Relaxed structures from a DFT study of Cu on Ge's site at the 30° Shockley partial in Ge (Fd-3m)

They can include metastable forms and reference structures, such as a clean host or a free molecule. Learned potentials proposed many of the starting structures, and made any amorphous part.

The defect in the dipole's cell (CuGe575), relaxed in r2SCAN:
576
Lattice="21.4749 -19.7064 0.976 20.3655 19.7064 -0.8394 0 0 16.0607" pbc="T T T"
Ge 12.511 9.431 -0.345
Ge 28.774 10.244 -0.276
Ge 17.222 6.151 -0.168
Ge 26.499 6.954 -0.182
Ge 19.521 9.421 -0.156
Ge 26.473 9.406 -0.197
Ge 21.842 10.234 -0.15
Ge 14.847 10.252 -0.226
Ge 14.864 12.727 -0.21
Ge 21.946 2.86 -0.051
Ge 17.279 3.691 -0.096
Ge 24.252 3.681 -0.074
Ge 24.191 6.137 -0.135
Ge 19.545 6.961 -0.138
Ge 21.847 12.695 -0.122
Ge 17.207 13.533 -0.137
Ge 24.163 13.511 -0.149
Ge 17.26 15.998 -0.06
Ge 24.202 15.97 -0.081
Ge 19.607 16.81 -0.033
Ge 19.749 -0.416 0.087
Ge 15.199 0.406 0.073
Ge 22.05 0.403 0.067
Ge 12.935 -0.429 0.153
Ge 12.969 -2.901 0.286
Ge 26.894 -2.871 0.267
Ge 29.316 -6.963 0.417
Ge 31.651 -3.617 0.427
Ge 10.746 -6.305 0.461
Ge 31.639 -6.101 0.511
Ge 10.739 -3.898 0.458
Ge 8.41 -7.029 0.584
Ge 6.139 -2.897 0.697
Ge 33.929 -2.629 0.719
Ge 6.204 -0.41 0.872
Ge 3.947 0.427 0.973
Ge 41.29 -0.425 1.114
Ge 39.004 0.413 1.161
Ge 4.234 2.886 1.203
Ge 6.603 3.688 1.279
Cu 34.284 -0.392 1.393
Ge 6.65 6.156 1.367
Ge 34.577 3.748 1.509
Ge 34.585 6.189 1.549
Ge 8.998 6.945 1.577
Ge 11.345 10.285 1.631
Ge 13.711 6.142 1.741
Ge 29.968 6.994 1.684
Ge 29.947 9.436 1.7
Ge 9.601 -0.654 1.791
Ge 11.436 2.812 1.75
Ge 32.311 2.858 1.761
Ge 13.755 3.675 1.829
Ge 27.674 6.143 1.813
Ge 16.038 6.968 1.822
Ge 16.022 9.435 1.795
Ge 18.353 10.245 1.845
Ge 25.313 10.223 1.818
Ge 25.311 12.675 1.84
Ge 18.459 2.865 1.937
Ge 25.428 2.861 1.934
Ge 20.773 3.68 1.943
Ge 27.726 3.686 1.875
Ge 20.713 6.138 1.88
Ge 23.027 6.952 1.872
Ge 23 9.409 1.854
Ge 18.364 12.709 1.872
Ge 20.693 13.521 1.892
Ge 23.069 16.805 1.949
Ge 25.565 0.403 2.028
Ge 20.744 15.981 1.967
Ge 16.288 -0.419 2.133
Ge 23.261 -0.419 2.064
Ge 30.16 -0.393 2.063
Ge 11.749 0.384 2.133
Ge 18.588 0.409 2.092
Ge 18.769 -16.819 2.195
Ge 21.087 -15.986 2.174
Ge 21.069 -3.69 2.209
Ge 16.421 -2.876 2.225
Ge 23.383 -2.875 2.213
Ge 21.141 -13.527 2.253
Ge 16.525 -12.694 2.311
Ge 23.466 -12.71 2.265
Ge 16.525 -10.242 2.336
Ge 23.482 -10.248 2.298
Ge 18.836 -9.422 2.296
Ge 25.81 -9.436 2.342
Ge 18.812 -6.966 2.281
Ge 25.797 -6.971 2.322
Ge 14.172 -6.168 2.348
Ge 21.126 -6.148 2.269
Ge 14.128 -3.713 2.291
Ge 28.085 -3.688 2.318
Ge 28.125 -6.153 2.399
Ge 9.581 -3.011 2.431
Ge 30.401 -2.833 2.371
Ge 30.493 -10.274 2.505
Ge 11.897 -9.467 2.461
Ge 11.881 -7.027 2.48
Ge 32.383 0.481 2.523
Ge 32.834 -6.931 2.551
Ge 7.254 -6.222 2.609
Ge 35.163 -6.077 2.728
Ge 7.276 -3.782 2.651
Ge 35.172 -3.567 2.741
Ge 7.579 0.375 2.797
Ge 37.56 -2.853 2.912
Ge 2.832 -0.428 2.974
Ge 0.549 0.418 3.033
Ge 37.78 -0.387 3.125
Ge 35.508 0.535 3.211
Ge 7.803 2.824 3.269
Ge 35.715 2.954 3.507
Ge 10.177 6.085 3.62
Ge 33.435 7.001 3.577
Ge 10.174 3.587 3.683
Ge 31.128 3.838 3.695
Ge 31.106 6.254 3.696
Ge 12.511 6.948 3.719
Ge 12.511 9.435 3.667
Ge 28.791 10.228 3.736
Ge 17.216 6.145 3.847
Ge 26.511 6.959 3.826
Ge 26.479 9.412 3.815
Ge 14.84 10.277 3.776
Ge 14.846 12.763 3.781
Ge 14.95 2.856 3.881
Ge 28.886 2.873 3.881
Ge 17.272 3.683 3.921
Ge 24.26 3.678 3.937
Ge 24.202 6.136 3.877
Ge 19.539 6.959 3.877
Ge 19.52 9.42 3.855
Ge 21.842 10.235 3.863
Ge 21.854 12.696 3.888
Ge 17.195 13.544 3.872
Ge 24.174 13.512 3.863
Ge 17.24 16.01 3.945
Ge 24.223 15.972 3.927
Ge 28.924 0.402 4.018
Ge 21.954 2.861 3.961
Ge 19.586 16.816 3.982
Ge 19.797 -0.413 4.089
Ge 26.651 -0.42 4.09
Ge 15.075 0.403 4.12
Ge 22.098 0.405 4.068
Ge 22.221 -16.817 4.174
Ge 17.655 -15.956 4.231
Ge 24.56 -15.987 4.194
Ge 17.594 -3.696 4.233
Ge 24.561 -3.696 4.246
Ge 19.897 -2.87 4.205
Ge 12.768 -0.456 4.23
Ge 17.681 -13.508 4.301
Ge 24.622 -13.525 4.277
Ge 19.994 -12.692 4.269
Ge 26.961 -12.714 4.34
Ge 19.998 -10.236 4.301
Ge 22.317 -9.423 4.302
Ge 15.344 -6.976 4.344
Ge 22.294 -6.965 4.287
Ge 17.65 -6.151 4.29
Ge 24.615 -6.155 4.313
Ge 12.97 -2.904 4.308
Ge 26.877 -2.87 4.284
Ge 13.068 -10.273 4.438
Ge 26.988 -10.243 4.365
Ge 15.367 -9.427 4.354
Ge 29.337 -6.943 4.434
Ge 29.327 -9.428 4.484
Ge 10.7 -6.178 4.484
Ge 31.672 -6.077 4.525
Ge 10.683 -3.714 4.489
Ge 31.686 -3.58 4.451
Ge 8.406 -7.029 4.599
Ge 6.184 -2.928 4.702
Ge 34.078 -2.806 4.822
Ge 6.403 -0.461 4.818
Ge 4.101 0.407 4.934
Ge 32.296 0.639 5.049
Ge 41.194 -0.418 5.145
Ge 38.893 0.428 5.207
Ge 4.258 2.876 5.205
Ge 34.465 -0.38 5.26
Ge 6.617 3.679 5.274
Ge 6.66 6.151 5.371
Ge 34.581 3.806 5.522
Ge 32.29 3.001 5.648
Ge 34.588 6.232 5.577
Ge 9.004 6.943 5.586
Ge 11.345 10.281 5.647
Ge 29.964 6.996 5.742
Ge 29.947 9.437 5.738
Ge 11.405 2.794 5.78
Ge 13.738 3.657 5.849
Ge 13.7 6.13 5.759
Ge 27.667 6.149 5.834
Ge 16.029 6.965 5.832
Ge 16.017 9.437 5.797
Ge 25.313 10.219 5.832
Ge 18.464 2.866 5.948
Ge 27.716 3.694 5.88
Ge 20.715 6.139 5.891
Ge 23.03 6.952 5.882
Ge 23 9.408 5.866
Ge 18.351 10.243 5.854
Ge 18.365 12.708 5.874
Ge 25.306 12.67 5.86
Ge 20.696 13.521 5.899
Ge 30.246 -0.371 5.978
Ge 25.42 2.863 5.957
Ge 20.776 3.681 5.955
Ge 20.75 15.982 5.968
Ge 23.079 16.807 5.951
Ge 16.326 -0.42 6.098
Ge 23.228 -0.418 6.113
Ge 18.616 0.41 6.074
Ge 25.521 0.406 6.091
Ge 18.752 -16.812 6.226
Ge 21.078 -15.985 6.197
Ge 21.065 -3.689 6.228
Ge 16.425 -2.877 6.231
Ge 23.377 -2.874 6.232
Ge 21.135 -13.525 6.271
Ge 16.534 -12.68 6.326
Ge 23.461 -12.703 6.284
Ge 23.483 -10.24 6.314
Ge 18.839 -9.416 6.314
Ge 18.811 -6.962 6.302
Ge 25.806 -6.96 6.336
Ge 21.124 -6.147 6.288
Ge 14.133 -3.716 6.312
Ge 28.103 -3.665 6.327
Ge 11.578 0.358 6.254
Ge 16.528 -10.232 6.354
Ge 11.898 -9.47 6.45
Ge 25.813 -9.427 6.36
Ge 11.885 -7.032 6.444
Ge 14.177 -6.171 6.356
Ge 28.138 -6.136 6.411
Ge 30.437 -2.81 6.392
Ge 30.495 -10.277 6.519
Ge 32.834 -6.938 6.576
Ge 7.247 -6.229 6.629
Ge 9.549 -3.003 6.58
Ge 7.254 -3.791 6.699
Ge 35.176 -6.136 6.781
Ge 35.21 -3.662 6.858
Ge 2.888 -0.424 6.919
Ge 7.398 0.412 6.918
Ge 37.577 -2.874 6.954
Ge 0.596 0.418 6.99
Ge 37.748 -0.407 7.229
Ge 9.534 -0.65 7.251
Ge 7.767 2.845 7.301
Ge 35.451 0.453 7.375
Ge 35.661 2.917 7.501
Ge 10.168 6.087 7.639
Ge 33.431 7.021 7.606
Ge 10.156 3.593 7.704
Ge 31.16 3.708 7.729
Ge 31.138 6.166 7.721
Ge 12.505 6.944 7.735
Ge 12.512 9.428 7.682
Ge 26.499 6.956 7.845
Ge 26.473 9.407 7.832
Ge 14.85 10.246 7.798
Ge 28.775 10.242 7.751
Ge 14.873 12.717 7.813
Ge 14.965 2.856 7.893
Ge 28.873 2.891 7.893
Ge 17.279 3.692 7.932
Ge 24.191 6.138 7.895
Ge 17.221 6.153 7.857
Ge 19.545 6.962 7.889
Ge 19.52 9.423 7.868
Ge 21.842 10.234 7.876
Ge 21.846 12.695 7.902
Ge 17.214 13.522 7.888
Ge 24.164 13.511 7.878
Ge 24.201 15.969 7.945
Ge 29.064 0.442 7.989
Ge 21.945 2.861 7.979
Ge 24.251 3.682 7.955
Ge 17.274 15.984 7.966
Ge 19.616 16.809 7.995
Ge 19.748 -0.414 8.118
Ge 26.76 -0.411 8.079
Ge 15.201 0.406 8.103
Ge 22.048 0.405 8.098
Ge 22.235 -16.818 8.181
Ge 24.573 -15.991 8.197
Ge 19.887 -2.87 8.222
Ge 12.936 -0.43 8.183
Ge 17.616 -15.978 8.256
Ge 17.663 -13.521 8.322
Ge 24.628 -13.529 8.284
Ge 19.982 -12.704 8.288
Ge 26.968 -12.723 8.349
Ge 19.996 -10.244 8.316
Ge 22.316 -9.425 8.318
Ge 22.299 -6.964 8.301
Ge 17.639 -6.148 8.308
Ge 24.622 -6.15 8.327
Ge 17.584 -3.691 8.25
Ge 24.568 -3.688 8.258
Ge 12.969 -2.902 8.316
Ge 26.891 -2.866 8.297
Ge 26.989 -10.25 8.378
Ge 15.361 -9.428 8.374
Ge 15.333 -6.977 8.363
Ge 13.049 -10.242 8.462
Ge 29.326 -9.432 8.498
Ge 29.329 -6.947 8.451
Ge 10.748 -6.308 8.493
Ge 31.664 -6.088 8.548
Ge 10.74 -3.9 8.489
Ge 31.665 -3.592 8.487
Ge 8.41 -7.031 8.612
Ge 6.139 -2.899 8.725
Ge 34.039 -2.827 8.88
Ge 6.205 -0.412 8.894
Ge 3.948 0.427 8.991
Ge 41.3 -0.426 9.133
Ge 39.018 0.418 9.191
Ge 4.235 2.885 9.232
Ge 6.603 3.686 9.307
Ge 34.275 -0.389 9.394
Ge 6.65 6.154 9.397
Ge 34.571 3.762 9.555
Ge 34.587 6.201 9.589
Ge 8.998 6.941 9.606
Ge 29.96 7.009 9.724
Ge 29.943 9.447 9.737
Ge 11.346 10.273 9.662
Ge 9.599 -0.655 9.819
Ge 11.435 2.811 9.78
Ge 32.267 2.989 9.779
Ge 13.711 6.139 9.77
Ge 27.668 6.152 9.847
Ge 16.039 6.964 9.85
Ge 16.025 9.429 9.822
Ge 25.313 10.223 9.848
Ge 13.755 3.673 9.858
Ge 27.717 3.697 9.908
Ge 20.712 6.141 9.91
Ge 23.028 6.954 9.902
Ge 23 9.41 9.884
Ge 18.355 10.239 9.873
Ge 18.369 12.7 9.9
Ge 25.31 12.675 9.869
Ge 20.697 13.517 9.921
Ge 18.459 2.868 9.967
Ge 25.422 2.865 9.966
Ge 20.774 3.682 9.974
Ge 20.749 15.976 9.998
Ge 23.073 16.804 9.978
Ge 23.253 -0.417 10.098
Ge 30.103 -0.393 10.075
Ge 18.588 0.411 10.124
Ge 25.553 0.408 10.065
Ge 18.768 -16.817 10.231
Ge 21.089 -15.987 10.205
Ge 21.066 -3.689 10.239
Ge 23.378 -2.873 10.243
Ge 16.288 -0.418 10.165
Ge 11.748 0.383 10.162
Ge 21.141 -13.528 10.283
Ge 16.527 -12.69 10.348
Ge 23.466 -12.71 10.296
Ge 23.483 -10.247 10.328
Ge 18.837 -9.421 10.327
Ge 18.812 -6.965 10.312
Ge 21.125 -6.147 10.299
Ge 14.127 -3.711 10.323
Ge 28.086 -3.68 10.347
Ge 16.421 -2.875 10.257
Ge 16.525 -10.239 10.37
Ge 25.811 -9.433 10.373
Ge 25.8 -6.968 10.352
Ge 14.172 -6.166 10.381
Ge 28.128 -6.147 10.431
Ge 30.408 -2.824 10.427
Ge 32.26 0.631 10.421
Ge 30.493 -10.278 10.536
Ge 11.897 -9.464 10.502
Ge 11.881 -7.025 10.517
Ge 9.58 -3.012 10.461
Ge 32.841 -6.947 10.591
Ge 7.254 -6.225 10.639
Ge 7.275 -3.783 10.68
Ge 35.19 -6.159 10.79
Ge 7.575 0.374 10.824
Ge 35.233 -3.692 10.869
Ge 37.607 -2.898 10.96
Ge 2.845 -0.43 10.995
Ge 0.567 0.414 11.055
Ge 37.903 -0.44 11.188
Ge 35.643 0.382 11.33
Ge 7.802 2.822 11.298
Ge 35.704 2.868 11.506
Ge 33.44 6.991 11.625
Ge 10.173 3.583 11.713
Ge 10.176 6.08 11.65
Ge 31.099 6.278 11.741
Ge 12.51 6.94 11.75
Ge 12.512 9.424 11.7
Ge 31.113 3.87 11.755
Ge 26.477 9.415 11.848
Ge 14.848 10.245 11.818
Ge 28.789 10.229 11.775
Ge 14.865 12.716 11.84
Ge 14.95 2.857 11.912
Ge 28.878 2.884 11.914
Ge 17.215 6.146 11.878
Ge 24.201 6.138 11.91
Ge 19.539 6.959 11.908
Ge 26.509 6.962 11.862
Ge 19.52 9.42 11.887
Ge 21.842 10.235 11.894
Ge 21.854 12.695 11.92
Ge 17.208 13.516 11.91
Ge 24.174 13.512 11.894
Ge 21.954 2.863 11.994
Ge 17.272 3.684 11.952
Ge 24.26 3.68 11.973
Ge 17.258 15.975 12
Ge 24.223 15.972 11.959
Ge 19.599 16.805 12.018
Ge 19.797 -0.411 12.122
Ge 26.652 -0.416 12.122
Ge 22.098 0.407 12.104
Ge 28.923 0.414 12.058
Ge 22.224 -16.819 12.204
Ge 24.562 -15.989 12.223
Ge 19.896 -2.869 12.236
Ge 15.074 0.404 12.152
Ge 17.637 -15.987 12.266
Ge 17.673 -13.529 12.334
Ge 24.622 -13.527 12.307
Ge 19.987 -12.706 12.301
Ge 19.994 -10.246 12.331
Ge 22.313 -9.429 12.332
Ge 22.292 -6.969 12.316
Ge 17.65 -6.151 12.321
Ge 24.613 -6.156 12.342
Ge 17.593 -3.695 12.264
Ge 24.556 -3.696 12.272
Ge 12.969 -2.903 12.339
Ge 26.87 -2.868 12.312
Ge 12.766 -0.455 12.261
Ge 26.961 -12.716 12.37
Ge 26.987 -10.246 12.395
Ge 15.368 -9.427 12.388
Ge 15.344 -6.975 12.376
Ge 13.071 -10.278 12.477
Ge 29.325 -9.432 12.514
Ge 29.334 -6.948 12.464
Ge 10.697 -6.174 12.518
Ge 10.681 -3.711 12.521
Ge 31.689 -3.597 12.496
Ge 8.405 -7.027 12.634
Ge 31.671 -6.091 12.558
Ge 6.183 -2.929 12.733
Ge 6.402 -0.461 12.849
Ge 34.082 -2.847 12.873
Ge 4.1 0.405 12.967
Ge 32.352 0.607 12.996
Ge 41.253 -0.43 13.18
Ge 38.979 0.414 13.242
Ge 4.257 2.875 13.236
Ge 6.617 3.677 13.303
Ge 34.508 -0.433 13.352
Ge 6.659 6.148 13.401
Ge 34.607 3.725 13.558
Ge 34.602 6.175 13.607
Ge 9.003 6.939 13.616
Ge 32.301 2.963 13.663
Ge 11.343 10.273 13.677
Ge 11.404 2.794 13.811
Ge 13.7 6.128 13.792
Ge 29.966 6.993 13.794
Ge 16.021 9.427 13.841
Ge 29.947 9.436 13.779
Ge 13.737 3.656 13.88
Ge 27.72 3.694 13.922
Ge 20.714 6.14 13.923
Ge 27.667 6.149 13.868
Ge 16.031 6.958 13.869
Ge 23.028 6.953 13.915
Ge 22.999 9.409 13.899
Ge 18.353 10.238 13.892
Ge 25.311 10.22 13.866
Ge 18.369 12.701 13.919
Ge 25.305 12.671 13.893
Ge 20.699 13.517 13.935
Ge 30.285 -0.378 13.983
Ge 18.463 2.867 13.98
Ge 25.424 2.862 13.991
Ge 20.776 3.682 13.987
Ge 20.755 15.978 14.008
Ge 23.081 16.807 13.985
Ge 16.324 -0.42 14.13
Ge 23.237 -0.418 14.146
Ge 18.615 0.411 14.106
Ge 25.534 0.405 14.131
Ge 21.081 -15.987 14.226
Ge 18.759 -16.821 14.257
Ge 21.136 -13.528 14.302
Ge 23.461 -12.705 14.314
Ge 23.481 -10.243 14.343
Ge 18.837 -9.423 14.344
Ge 18.811 -6.967 14.332
Ge 21.123 -6.149 14.318
Ge 14.133 -3.715 14.343
Ge 21.065 -3.691 14.258
Ge 28.091 -3.669 14.348
Ge 16.425 -2.877 14.262
Ge 23.378 -2.875 14.263
Ge 11.575 0.358 14.286
Ge 16.533 -12.695 14.358
Ge 16.527 -10.243 14.384
Ge 25.811 -9.43 14.39
Ge 25.803 -6.963 14.364
Ge 14.177 -6.17 14.387
Ge 28.132 -6.14 14.439
Ge 30.42 -2.823 14.42
Ge 30.493 -10.282 14.55
Ge 11.897 -9.47 14.482
Ge 11.884 -7.031 14.475
Ge 32.83 -6.948 14.611
Ge 9.547 -3 14.611
Ge 7.245 -6.227 14.663
Ge 7.253 -3.789 14.732
Ge 35.174 -6.151 14.812
Ge 35.183 -3.684 14.924
Ge 37.566 -2.887 14.979
Ge 2.897 -0.425 14.961
Ge 0.609 0.413 15.036
Ge 7.394 0.412 14.952
Ge 37.795 -0.419 15.216
Ge 9.531 -0.648 15.285
Ge 7.766 2.846 15.333
Ge 35.495 0.293 15.546
Ge 35.671 2.809 15.548
Ge 33.438 7 15.624
Ge 10.155 3.593 15.735
Ge 10.167 6.088 15.67
Ge 31.198 3.647 15.778
Ge 31.155 6.123 15.754
Ge 12.505 6.946 15.767
Ge 14.964 2.856 15.924
Ge 28.891 2.878 15.924
Ge 29.116 0.432 16.025
Ge 26.795 -0.415 16.11
Ge 22.235 -16.82 16.213
Ge 24.572 -15.994 16.228
Ge 17.601 -16 16.284
Ge 24.626 -13.532 16.315
Ge 19.98 -12.71 16.318
Ge 19.994 -10.249 16.347
Ge 22.314 -9.428 16.349
Ge 22.299 -6.966 16.331
Ge 17.639 -6.151 16.337
Ge 17.585 -3.693 16.28
Ge 24.57 -3.689 16.288
Ge 19.889 -2.872 16.253
Ge 17.662 -13.538 16.352
Ge 26.965 -12.729 16.379
Ge 26.983 -10.258 16.407
Ge 15.361 -9.433 16.401
Ge 15.332 -6.98 16.392
Ge 24.622 -6.151 16.357
Ge 13.052 -10.257 16.484
Ge 29.316 -9.442 16.527
